Relaxed structures: LaZn3N3

One point defect at a time was put into LaZn3N3: N vacancy (3-fold site); Zn vacancy (3-fold site); La vacancy. The perfect cell has 42 atoms. Its lattice was held, and the atoms relaxed.

A neutral N vacancy (3-fold site) in LaZn3N3 (P63/mmc), 42-atom cell, spin-polarized, relaxed in r2SCAN (VASP):
{"group": "P31m", "cell": {"a": 6.055, "c": 17.642}, "sites": [["La", "3c", 0, 0.6649, 0.5003], ["La", "3c", 0, 0.6704, 0.9976], ["N", "1a", 0, 0, 0.4146], ["N", "1a", 0, 0, 0.7501], ["N", "2b", "1/3", "2/3", 0.0877], ["N", "2b", "1/3", "2/3", 0.4129], ["N", "2b", "1/3", "2/3", 0.7494], ["N", "3c", 0, 0.3328, 0.5876], ["N", "3c", 0, 0.3342, 0.2517], ["N", "3c", 0, 0.3425, 0.9117], ["Zn", "1a", 0, 0, 0.2269], ["Zn", "1a", 0, 0, 0.6364], ["Zn", "1a", 0, 0, 0.8629], ["Zn", "2b", "1/3", "2/3", 0.2591], ["Zn", "2b", "1/3", "2/3", 0.6365], ["Zn", "2b", "1/3", "2/3", 0.8624], ["Zn", "3c", 0, 0.3199, 0.3639], ["Zn", "3c", 0, 0.3335, 0.7489], ["Zn", "3c", 0, 0.3723, 0.1406]]}

A neutral Zn vacancy (3-fold site) in LaZn3N3 (P63/mmc), 42-atom cell, spin-polarized, relaxed in r2SCAN (VASP):
{"group": "P-62m", "cell": {"a": 6.055, "c": 17.642}, "sites": [["La", "6i", 0, 0.6646, 0.248], ["N", "1b", 0, 0, 0.5], ["N", "2d", "1/3", "2/3", 0.5], ["N", "2e", 0, 0, 0.1596], ["N", "3f", 0, 0.3665, 0], ["N", "4h", "1/3", "2/3", 0.1626], ["N", "6i", 0, 0.3334, 0.3367], ["Zn", "2c", "1/3", "2/3", 0], ["Zn", "2e", 0, 0, 0.3852], ["Zn", "3g", 0, 0.3331, 0.5], ["Zn", "4h", "1/3", "2/3", 0.3856], ["Zn", "6i", 0, 0.3165, 0.1099]]}

A neutral Zn vacancy (3-fold site) in LaZn3N3 (P63/mmc), 42-atom cell, spin-polarized, relaxed in PBEsol (Quantum ESPRESSO):
{"group": "P-62m", "cell": {"a": 6.017, "c": 17.48}, "sites": [["La", "6i", 0, 0.6648, 0.2478], ["N", "1b", 0, 0, 0.5], ["N", "2d", "1/3", "2/3", 0.5], ["N", "2e", 0, 0, 0.1603], ["N", "3f", 0, 0.3661, 0], ["N", "4h", "1/3", "2/3", 0.1628], ["N", "6i", 0, 0.3334, 0.3369], ["Zn", "2c", "1/3", "2/3", 0], ["Zn", "2e", 0, 0, 0.3845], ["Zn", "3g", 0, 0.3332, 0.5], ["Zn", "4h", "1/3", "2/3", 0.3847], ["Zn", "6i", 0, 0.3166, 0.1103]]}

A neutral La vacancy in LaZn3N3 (P63/mmc), 42-atom cell, spin-polarized, relaxed in r2SCAN (VASP):
{"group": "P-31m", "cell": {"a": 6.055, "c": 17.642}, "sites": [["La", "1b", 0, 0, 0.5], ["La", "2c", "1/3", "2/3", 0], ["La", "2d", "1/3", "2/3", 0.5], ["N", "6k", 0, 0.3286, 0.7517], ["N", "6k", 0, 0.3335, 0.4123], ["N", "6k", 0, 0.3483, 0.0945], ["Zn", "6k", 0, 0.306, 0.8699], ["Zn", "6k", 0, 0.33, 0.6377], ["Zn", "6k", 0, 0.3405, 0.2411]]}

A neutral La vacancy in LaZn3N3 (P63/mmc), 42-atom cell, spin-polarized, relaxed in PBEsol (Quantum ESPRESSO) (doubtful):
{"group": "P-31m", "cell": {"a": 6.017, "c": 17.48}, "sites": [["La", "1b", 0, 0, 0.5], ["La", "2c", "1/3", "2/3", 0], ["La", "2d", "1/3", "2/3", 0.5], ["N", "6k", 0, 0.3294, 0.7515], ["N", "6k", 0, 0.3335, 0.4124], ["N", "6k", 0, 0.3482, 0.0943], ["Zn", "6k", 0, 0.3077, 0.8704], ["Zn", "6k", 0, 0.3309, 0.637], ["Zn", "6k", 0, 0.3394, 0.2407]]}
